Relaxed structures from a DFT study of an O vacancy near the interface of SiO2 on Si3N4

They can include metastable forms and reference structures, such as a clean host or a free molecule. Learned potentials proposed many of the starting structures, and made any amorphous part.

A periodic cell (H11N81O74Si97, charge +1, net moment 1 μB), relaxed in r2SCAN:
263
Lattice="11.3 0 0 0 11.3 0 0.0291 0.0511 25.4063" pbc="T T T"
O 6.309 10.138 0.14
Si 6.885 8.623 0.241
N 1.809 6.475 0.332
Si 3.221 9.733 0.31
O 10.539 10.587 0.287
O 8.99 5.923 0.369
N 10.729 7.869 0.43
Si 9.65 2.24 0.634
O 5.011 5.936 0.788
N 4.202 8.367 0.816
O 11.101 2.935 0.882
N 1.685 9.265 0.881
Si 1.181 2.018 1.002
Si 6.133 4.801 1.056
N 3.78 11.146 1.098
N 8.318 3.08 1.241
Si 3.492 3.833 1.309
Si 5.511 10.905 1.279
Si 10.025 6.615 1.399
N 6.268 1.036 1.597
O 2.565 2.546 1.659
N 5.102 3.515 1.713
N 9.283 0.86 1.805
N 6.647 7.964 1.842
Si 10.649 11.119 1.844
Si 7.784 1.579 2.029
N 11.221 5.509 1.991
Si 1.549 6.134 1.951
N 0.689 0.893 2.184
N 2.737 4.966 2.333
N 7.128 5.266 2.416
Si 5.042 8.411 2.375
Si 1.317 9.188 2.573
Si 5.53 2.155 2.71
Si 8.051 3.869 2.742
N 10.993 9.778 2.844
N 5.217 10.05 2.807
Si 7.413 6.903 2.933
N 9.164 7.072 2.932
H 10.275 9.067 2.935
Si 3.767 11.015 2.889
N 1.492 7.538 3.075
N 7.104 2.534 3.381
Si 10.997 4.621 3.438
H 3.686 6.84 3.468
N 2.393 10.177 3.514
N 4.319 1.266 3.632
N 0.886 3.429 3.737
N 9.487 3.87 3.705
N 4.446 7.464 3.7
Si 0.718 1.693 3.805
Si 2.4 4.239 3.843
H 9.695 1.565 3.879
N 10.474 1.292 4.454
Si 9.701 6.732 4.563
N 6.874 7.23 4.613
N 2.445 5.663 4.734
N 11.19 5.986 4.653
Si 1.375 6.917 4.722
N 1.955 1.133 4.899
N 3.437 3.511 4.996
Si 3.528 1.848 5.105
Si 1.897 10.703 5.098
H 7.399 2.38 5.201
Si 5.258 7.15 5.181
N 8.548 5.508 5.286
Si 9.048 3.884 5.402
N 0.334 10.38 5.677
Si 10.29 0.285 5.771
N 9.28 7.772 5.879
N 8.047 2.64 5.956
Si 3.309 4.965 5.973
Si 7.821 6.827 6.005
N 4.873 5.634 6.053
N 1.865 7.692 6.215
N 3.081 10.129 6.24
H 10.925 4.876 6.291
N 8.921 10.667 6.282
H 5.556 10.653 6.434
N 10.21 4.221 6.607
N 5.088 8.247 6.556
N 4.175 1.517 6.687
Si 3.368 8.509 6.799
Si 9.308 9.083 6.929
Si 4.284 11.116 6.98
N 10.745 0.847 7.294
N 2.267 5.157 7.375
Si 0.369 10.628 7.381
Si 5.789 5.245 7.475
N 7.008 6.533 7.452
Si 7.449 2.457 7.561
N 6.058 3.519 7.661
Si 1.829 6.79 7.748
N 7.703 9.145 7.768
Si 7.981 10.886 7.767
N 6.789 0.846 7.935
Si 6.331 8.123 7.895
N 10.765 9.286 7.972
Si 4.658 2.527 8.098
N 1.629 0.201 8.163
N 0.553 3.165 8.255
Si 10.224 3.792 8.264
N 3.18 7.671 8.328
Si 0.519 1.482 8.411
N 8.912 2.707 8.509
Si 1.949 4.061 8.641
N 4.211 10.824 8.707
N 3.24 3.061 8.884
N 4.893 5.518 8.885
N 0.587 6.95 8.95
N 8.876 11.166 9.208
Si 5.653 0.349 9.263
Si 0.24 8.603 9.329
Si 4.29 6.997 9.478
N 5.611 8.13 9.497
Si 2.591 10.954 9.456
Si 9.39 1.466 9.622
N 10.19 4.887 9.565
H 5.254 4.956 9.649
N 5.084 1.845 9.717
N 1.696 9.532 9.89
N 11.085 1.29 9.977
H 9.33 4.895 10.096
N 1.681 4.806 10.175
Si 0.233 5.743 10.213
N 6.459 10.626 10.322
Si 3.557 2.283 10.436
N 2.406 0.98 10.686
Si 8.044 11.163 10.705
N 10.895 8.679 10.914
Si 5.858 9.116 10.891
N 8.421 1.57 11.01
H 8.78 7.051 11.036
N 3.839 6.473 11.064
Si 0.638 0.856 11.396
Si 2.9 5.002 11.377
Si 1.172 9.2 11.497
N 3.664 3.467 11.719
N 11.141 6.24 11.843
Si 9.947 7.535 11.786
O 7.048 8.717 11.956
N 4.465 9.129 11.964
N 0.947 10.674 12.291
N 8.692 10.742 12.257
Si 3.751 7.598 12.375
N 2.018 7.99 12.428
Si 9.063 1.157 12.528
N 10.766 1.591 12.607
O 2.191 5.391 12.796
O 5.625 4.715 12.953
Si 1.118 6.597 12.959
Si 7.434 9.912 13.041
N 6.069 11.019 13.077
Si 4.536 3.521 13.263
N 9.578 8.129 13.347
Si 4.603 10.183 13.386
O 5.388 2.206 13.6
H 10.176 8.918 13.581
O 3.257 11.074 13.586
O 8.021 1.604 13.715
N 4.617 6.99 13.823
Si 1.679 10.739 13.832
Si 6.482 1.111 13.995
Si 5.982 5.91 13.993
O 7.419 6.716 13.992
Si 0.113 1.905 14.138
O 1.215 3.078 14.143
O 0.783 6.867 14.533
O 0.888 0.569 14.637
O 3.607 3.765 14.61
Si 8.391 7.915 14.572
O 1.454 9.411 14.688
N 7.565 9.425 14.687
N 4.851 9.46 14.965
O 10.276 2.259 15.206
Si 4.479 7.832 15.342
Si 2.246 3.304 15.392
O 6.138 5.06 15.386
O 6.354 0.5 15.509
Si 1.467 8.014 15.484
Si 6.277 10.154 15.679
O 2.976 7.605 15.87
O 9.109 7.776 16.003
O 2.44 1.879 16.189
O 1.514 4.37 16.429
O 5.497 7.206 16.479
Si 10.251 2.049 16.806
Si 6.285 5.773 16.844
O 10.497 5.816 16.837
O 0.752 8.277 16.898
O 8.76 1.6 17.145
O 0.097 1.018 17.258
Si 9.283 6.792 17.27
O 6.166 9.928 17.289
Si 1.702 0.947 17.352
Si 0.218 4.699 17.403
O 7.812 6.085 17.359
O 1.948 10.622 17.487
O 10.587 3.404 17.586
Si 1.149 9.322 18.09
O 4.663 3.034 18.174
Si 7.994 1.839 18.541
Si 5.871 4.118 18.457
O 4.438 0.339 18.608
O 7.274 3.285 18.587
Si 5.842 10.833 18.608
O 6.908 0.704 18.696
O 2.301 1.691 18.667
O 9.645 7.528 18.685
O 11.015 9.776 18.702
O 0.634 5.17 18.879
Si 3.889 1.828 18.972
O 2.015 8.496 19.205
Si 9.937 8.891 19.535
O 9.077 1.567 19.706
O 5.718 4.943 19.846
O 8.511 9.607 19.779
O 5.974 9.945 19.97
O 3.801 6.705 20.149
O 4.025 2.258 20.525
Si 0.758 5.036 20.483
Si 2.459 7.566 20.469
O 1.877 3.889 20.7
Si 4.858 5.753 20.94
O 1.302 6.508 20.939
Si 7.335 9.918 20.865
O 10.602 8.797 21.029
Si 8.97 1.049 21.235
O 10.678 4.588 21.272
Si 3.211 3.328 21.418
O 7.657 0.1 21.491
O 10.225 0.104 21.618
O 2.863 8.531 21.717
O 4.106 4.617 21.826
O 5.816 6.619 21.897
O 8.979 2.459 22.041
O 7.264 8.793 22.038
Si 10.818 9.994 22.128
Si 10.082 3.587 22.442
O 1.088 10.313 22.407
O 2.751 2.527 22.731
Si 6.82 7.446 22.846
O 0.034 2.703 22.951
Si 2.171 9.254 22.969
O 8.093 6.507 23.255
O 10.1 9.453 23.476
Si 1.474 2.956 23.602
O 9.384 4.365 23.699
O 1.494 4.639 23.695
O 1.274 8.168 23.789
O 3.695 6.562 23.988
O 3.219 9.851 24.071
Si 8.346 5.385 24.412
N 6.131 7.787 24.389
Si 2.559 5.518 24.554
H 9.547 1.785 24.678
O 1.571 1.91 24.85
O 6.935 4.774 25
Si 4.719 7.175 25.12
Si 9.97 9.266 25.065
O 3.373 4.254 25.172
Si 1.084 7.994 25.376
O 8.46 8.897 25.392

A periodic cell (H11N81O74Si97), relaxed in HSE06:
263
Lattice="11.3 0 0 0 11.3 0 0.0291 0.0511 25.4063" pbc="T T T"
O 6.303 10.152 0.144
Si 6.872 8.634 0.246
Si 3.221 9.739 0.319
O 10.518 10.596 0.309
O 9.007 5.93 0.351
N 1.796 6.484 0.352
N 10.723 7.881 0.442
Si 9.637 2.261 0.673
O 5.018 5.928 0.779
N 4.201 8.376 0.815
O 11.097 2.943 0.896
N 1.686 9.273 0.891
Si 1.177 2.036 1.018
Si 6.149 4.803 1.068
N 3.784 11.153 1.099
N 8.312 3.106 1.291
Si 3.492 3.849 1.324
Si 5.515 10.917 1.292
Si 10.011 6.626 1.412
N 6.278 1.044 1.621
O 2.566 2.559 1.664
N 5.103 3.522 1.715
N 9.276 0.881 1.808
N 6.63 7.968 1.832
Si 10.637 11.141 1.867
N 11.205 5.512 2.005
Si 1.526 6.139 1.973
Si 7.787 1.605 2.072
N 0.695 0.897 2.184
N 2.723 4.974 2.341
N 7.124 5.287 2.422
Si 5.038 8.423 2.38
Si 1.309 9.198 2.583
Si 5.528 2.165 2.719
Si 8.045 3.899 2.804
N 10.991 9.79 2.847
N 5.211 10.062 2.807
N 9.152 7.109 2.904
Si 3.762 11.026 2.891
Si 7.397 6.925 2.954
H 10.274 9.081 2.954
N 1.472 7.547 3.088
N 7.085 2.552 3.409
Si 10.984 4.616 3.459
H 3.613 6.907 3.473
N 2.391 10.184 3.517
N 4.314 1.275 3.631
N 0.88 3.421 3.732
N 9.497 3.842 3.743
N 4.405 7.49 3.692
Si 0.719 1.687 3.809
Si 2.384 4.237 3.847
H 9.743 1.864 4.097
N 10.477 1.261 4.434
Si 9.651 6.707 4.538
N 11.159 5.989 4.649
N 6.821 7.368 4.583
N 2.412 5.66 4.736
Si 1.341 6.912 4.733
N 1.962 1.133 4.895
N 3.427 3.518 4.996
Si 3.526 1.855 5.105
N 8.433 5.542 5.114
Si 1.894 10.709 5.103
H 7.416 2.448 5.205
Si 5.238 7.197 5.163
Si 9.028 4.008 5.461
N 0.327 10.394 5.674
Si 10.286 0.291 5.773
Si 7.779 6.834 5.925
N 9.259 7.763 5.852
N 8.061 2.695 5.964
Si 3.302 4.978 5.965
N 4.862 5.653 6.024
N 1.855 7.68 6.226
N 3.065 10.125 6.246
N 8.921 10.664 6.277
H 10.84 4.988 6.38
H 5.547 10.652 6.427
N 5.058 8.259 6.563
N 4.173 1.516 6.684
N 10.166 4.287 6.663
Si 3.35 8.506 6.811
Si 9.289 9.067 6.9
Si 4.275 11.114 6.974
N 10.728 0.832 7.313
N 2.277 5.15 7.378
Si 5.786 5.255 7.436
N 6.996 6.537 7.4
Si 0.347 10.617 7.381
Si 7.464 2.469 7.555
N 6.059 3.525 7.653
N 7.686 9.144 7.739
Si 7.975 10.878 7.748
Si 1.829 6.773 7.754
N 6.789 0.849 7.922
Si 6.32 8.116 7.859
N 10.753 9.265 7.959
N 1.622 0.184 8.148
Si 4.675 2.526 8.089
N 0.583 3.135 8.278
Si 10.249 3.771 8.252
N 3.166 7.668 8.339
Si 0.523 1.471 8.415
N 8.923 2.691 8.513
Si 1.955 4.042 8.634
N 4.207 10.823 8.701
N 3.264 3.066 8.883
N 4.902 5.521 8.857
N 0.582 6.932 8.951
Si 5.656 0.344 9.242
N 8.865 11.14 9.194
Si 0.235 8.586 9.311
Si 2.586 10.948 9.436
Si 4.297 6.991 9.457
N 5.616 8.123 9.476
Si 9.397 1.435 9.593
N 10.22 4.835 9.595
H 5.273 4.957 9.611
N 5.089 1.835 9.709
N 1.689 9.526 9.874
N 11.079 1.24 9.972
H 9.364 4.831 10.128
N 1.706 4.809 10.168
Si 0.244 5.719 10.209
N 6.452 10.622 10.315
Si 3.56 2.273 10.415
N 2.402 0.973 10.669
Si 8.04 11.151 10.685
N 10.905 8.658 10.908
Si 5.87 9.103 10.865
N 8.429 1.548 10.989
H 8.8 7.018 11.032
N 3.868 6.457 11.052
Si 0.644 0.831 11.371
Si 2.921 4.994 11.358
Si 1.18 9.183 11.476
N 3.67 3.451 11.711
N 11.163 6.228 11.845
Si 9.966 7.511 11.776
O 7.063 8.705 11.929
N 4.489 9.103 11.955
N 8.699 10.727 12.237
N 0.96 10.655 12.276
Si 3.767 7.578 12.357
N 2.04 7.984 12.414
Si 9.072 1.138 12.499
N 10.777 1.562 12.593
O 2.222 5.393 12.784
Si 1.143 6.592 12.943
O 5.626 4.692 12.963
Si 7.447 9.894 13.015
N 6.082 10.997 13.064
Si 4.533 3.497 13.249
N 9.58 8.112 13.334
Si 4.622 10.155 13.364
O 5.39 2.186 13.588
H 10.166 8.909 13.56
O 3.278 11.043 13.564
O 8.025 1.594 13.681
N 4.628 6.975 13.817
Si 1.701 10.723 13.803
Si 6.494 1.095 13.965
Si 5.985 5.891 13.989
O 7.421 6.696 13.988
Si 0.118 1.876 14.121
O 1.178 3.085 14.166
O 0.811 6.867 14.519
O 0.937 0.567 14.611
O 3.597 3.728 14.596
Si 8.393 7.899 14.553
O 1.467 9.409 14.678
N 7.574 9.409 14.666
N 4.869 9.444 14.949
O 10.262 2.175 15.187
Si 4.495 7.82 15.328
Si 2.235 3.301 15.388
O 6.143 5.049 15.386
O 6.374 0.49 15.482
Si 1.488 8.014 15.468
Si 6.29 10.149 15.649
O 2.994 7.608 15.861
O 9.1 7.761 15.991
O 2.424 1.887 16.203
O 1.529 4.384 16.424
O 5.501 7.192 16.474
Si 10.253 2.027 16.787
Si 6.292 5.765 16.837
O 10.506 5.829 16.846
O 0.778 8.281 16.885
O 8.765 1.6 17.157
O 0.099 1.013 17.272
Si 9.28 6.792 17.265
O 6.171 9.94 17.265
Si 1.703 0.945 17.361
Si 0.224 4.698 17.385
O 7.816 6.075 17.356
O 10.59 3.405 17.517
O 1.949 10.624 17.5
Si 1.16 9.314 18.088
O 4.665 3.039 18.202
Si 7.999 1.84 18.548
Si 5.877 4.12 18.462
O 4.454 0.345 18.607
O 7.272 3.28 18.596
Si 5.854 10.833 18.59
O 6.92 0.699 18.689
O 2.311 1.68 18.674
O 9.63 7.532 18.68
O 11.024 9.751 18.704
O 0.629 5.127 18.873
Si 3.894 1.824 18.986
O 2.028 8.493 19.202
Si 9.935 8.886 19.54
O 9.074 1.57 19.717
O 5.728 4.967 19.833
O 8.513 9.605 19.778
O 5.983 9.943 19.949
O 3.8 6.707 20.159
O 4.016 2.242 20.54
Si 0.758 5.022 20.477
Si 2.457 7.564 20.471
O 1.889 3.893 20.704
Si 4.866 5.758 20.939
O 1.293 6.503 20.907
Si 7.334 9.915 20.859
O 10.588 8.797 21.036
Si 8.972 1.044 21.243
O 10.681 4.578 21.261
Si 3.215 3.326 21.427
O 7.656 0.097 21.484
O 10.22 0.094 21.62
O 2.842 8.524 21.725
O 4.127 4.606 21.809
O 5.815 6.625 21.895
O 8.992 2.452 22.047
O 7.25 8.792 22.026
Si 10.812 9.988 22.142
Si 10.085 3.592 22.445
O 1.083 10.303 22.402
O 2.749 2.545 22.745
Si 6.811 7.452 22.853
O 0.043 2.726 22.958
Si 2.163 9.251 22.984
O 8.078 6.512 23.254
O 10.105 9.463 23.494
Si 1.478 2.981 23.622
O 9.372 4.383 23.672
O 1.5 4.659 23.703
O 1.269 8.172 23.807
O 3.687 6.57 24.007
O 3.207 9.858 24.076
Si 8.344 5.393 24.414
N 6.119 7.802 24.386
Si 2.553 5.533 24.582
H 9.521 1.843 24.704
O 1.566 1.938 24.863
O 6.945 4.773 25.004
Si 4.72 7.179 25.134
Si 9.96 9.276 25.087
O 3.358 4.262 25.186
Si 1.077 8.004 25.396
O 8.446 8.902 25.376
